Relaxed point defects in InAlN2 (Pna21)

Each is one defect in a periodic cell, named by the atoms that it adds and removes. Nearby atoms may have rearranged, and its site needn't be the most stable one. Unless it was free, the lattice is the bulk crystal's, which may come from another functional.

Zn in place of one Al atom (Al15In16N32Zn, atomic moments summing to 0.7 μB), loosely relaxed in HSE06:
64
Lattice="-5.714 -6.6458 5.3594 5.714 -6.6458 5.3594 -5.714 6.6458 5.3594" pbc="T T T"
N -2.27 2.352 2.179
In -0.523 -0.813 2.674
N -0.328 -4.017 4.573
N -3.187 0.692 4.578
N -3.314 -2.336 4.795
N -0.56 -0.955 4.847
In -5.203 -5.821 5.358
In 0.527 -5.819 5.352
In 3.37 -4.156 5.365
In -2.319 -4.147 5.354
Zn -5.199 -2.561 5.404
Al 0.428 -2.489 5.37
Al -2.388 -0.83 5.363
In -5.157 0.848 5.371
In -2.339 2.512 5.352
Al -5.277 4.165 5.376
N -2.537 -7.337 7.256
N 3.201 -7.325 7.25
N 0.331 -2.634 7.258
N -2.509 -0.683 7.253
N -5.379 4.017 7.26
N -5.389 -2.602 7.383
N -5.124 -5.661 7.532
N 0.594 -5.672 7.53
N -2.265 -4.293 7.532
N -5.123 0.974 7.529
N -7.975 2.34 7.522
N -2.281 2.354 7.514
In -3.385 -9.15 8.041
In 2.347 -9.148 8.023
In -0.523 -7.473 7.963
Al -3.295 -5.804 8.042
Al 2.424 -5.812 8.049
Al -0.439 -4.16 8.049
In -3.373 -2.488 8.041
In -0.519 -0.818 8.037
Al -3.291 0.834 8.048
Al -6.152 2.491 8.048
Al -6.157 -4.148 8.07
In -6.254 -0.8 8.06
N -0.409 -10.724 9.893
N -3.19 -5.953 9.934
N -0.336 -4.011 9.939
N -8.92 0.697 9.942
N -3.207 0.677 9.932
N -6.058 -4.015 9.957
N -0.694 -7.474 10.137
N -3.463 -9.008 10.217
N -3.442 -2.356 10.22
N -9.17 -2.346 10.207
N -6.318 -0.962 10.238
N -0.595 -0.978 10.206
In -5.195 -5.813 10.719
In -2.328 -4.143 10.717
Al -5.276 -2.485 10.722
Al -8.152 -0.83 10.729
Al -2.423 -0.836 10.728
Al -2.501 -7.491 10.76
N -2.538 -7.34 12.631
N -5.37 -2.64 12.612
N -5.121 -5.674 12.881
In -3.391 -9.156 13.399
Al -3.3 -5.804 13.414
Al -6.165 -4.166 13.393

Zn in place of one Al atom (Al15In16N32Zn, charge -1), relaxed in HSE06:
64
Lattice="-5.714 -6.6458 5.3594 5.714 -6.6458 5.3594 -5.714 6.6458 5.3594" pbc="T T T"
N -2.265 2.354 2.18
In -0.527 -0.818 2.676
N -0.316 -4.018 4.573
N -3.195 0.687 4.576
N -3.318 -2.358 4.81
N -0.569 -0.959 4.848
In -5.198 -5.819 5.358
In 0.526 -5.829 5.356
In -2.32 -4.143 5.353
In 3.385 -4.145 5.358
Zn -5.276 -2.478 5.373
Al 0.437 -2.484 5.366
Al -2.4 -0.839 5.361
In -5.199 0.816 5.35
In -2.355 2.503 5.353
Al -5.283 4.164 5.37
N -2.538 -7.332 7.253
N 3.197 -7.329 7.251
N 0.336 -2.63 7.255
N -2.507 -0.683 7.254
N -5.376 4.016 7.258
N -5.378 -2.622 7.393
N -5.128 -5.672 7.536
N 0.6 -5.671 7.524
N -2.256 -4.297 7.534
N -5.117 0.973 7.528
N -7.969 2.345 7.521
N -2.279 2.356 7.515
In 2.334 -9.15 8.041
In -3.381 -9.145 8.042
In -0.534 -7.462 8.04
Al 2.423 -5.809 8.048
Al -0.429 -4.16 8.049
In -3.379 -2.498 8.031
In -6.243 -0.816 8.037
In -0.519 -0.816 8.043
Al -3.292 0.836 8.048
Al -6.143 2.485 8.047
Al -3.298 -5.802 8.05
Al -6.15 -4.153 8.078
N -0.399 -10.76 9.894
N -3.225 -5.932 9.935
N -0.332 -4 9.932
N -8.91 0.692 9.936
N -3.206 0.68 9.933
N -6.074 -4.018 9.968
N -3.451 -8.992 10.215
N -0.665 -7.504 10.169
N -3.448 -2.355 10.222
N -9.172 -2.345 10.204
N -6.319 -0.962 10.226
N -0.597 -0.979 10.214
Al -2.439 -7.455 10.721
In -5.198 -5.817 10.72
In -2.327 -4.142 10.709
Al -5.286 -2.483 10.728
Al -8.145 -0.831 10.73
Al -2.426 -0.838 10.727
N -2.529 -7.332 12.616
N -5.381 -2.633 12.617
N -5.116 -5.679 12.881
In -3.379 -9.145 13.386
Al -3.291 -5.805 13.408
Al -6.159 -4.17 13.402

Zn in place of one Al atom (Al15In16N32Zn, charge +1), loosely relaxed in HSE06:
64
Lattice="-5.714 -6.6458 5.3594 5.714 -6.6458 5.3594 -5.714 6.6458 5.3594" pbc="T T T"
N -2.253 2.356 2.191
In -0.522 -0.833 2.725
N -0.326 -4.046 4.579
N -3.176 0.67 4.571
N -3.22 -2.37 4.789
N -0.545 -0.919 4.891
In 0.558 -5.83 5.349
In -2.318 2.511 5.341
In -5.096 -5.982 5.444
In -2.286 -4.177 5.382
In 3.33 -4.106 5.393
Al 0.369 -2.501 5.4
Al -2.361 -0.833 5.381
In -5.091 0.861 5.396
Al -5.267 4.133 5.39
Zn -4.984 -2.489 5.564
N -2.556 -7.345 7.238
N 3.227 -7.327 7.263
N 0.306 -2.626 7.293
N -2.504 -0.682 7.26
N -5.384 4.011 7.267
N -5.115 -5.672 7.542
N 0.606 -5.682 7.542
N -5.338 -2.621 7.462
N -5.117 0.949 7.529
N -7.963 2.331 7.531
N -2.289 2.366 7.494
N -2.249 -4.315 7.555
In -0.523 -7.48 7.92
In 2.362 -9.152 8.02
Al 2.441 -5.821 8.044
In -0.52 -0.787 8.042
Al -3.265 0.839 8.049
In -3.392 -9.153 8.071
Al -3.27 -5.82 8.068
Al -6.139 -4.16 8.092
Al -0.429 -4.175 8.064
In -3.318 -2.499 8.079
In -6.261 -0.825 8.054
Al -6.149 2.481 8.055
N -0.725 -9.828 9.743
N -0.882 -8.278 9.915
N -8.903 0.683 9.941
N -3.143 0.701 9.941
N -3.155 -6.003 9.955
N -0.326 -4.06 9.956
N -6.032 -4.043 9.973
N -3.588 -9.048 10.23
N -9.167 -2.359 10.203
N -3.392 -2.363 10.229
N -6.299 -0.959 10.219
N -0.577 -0.98 10.211
Al -2.524 -7.611 10.712
In -2.321 -4.174 10.737
Al -5.237 -2.481 10.674
Al -8.125 -0.861 10.728
In -5.154 -5.807 10.79
Al -2.4 -0.836 10.75
N -5.311 -2.592 12.528
N -2.54 -7.341 12.592
N -5.154 -5.578 13.028
Al -6.201 -3.987 13.348
In -3.399 -9.153 13.397
Al -3.292 -5.794 13.417
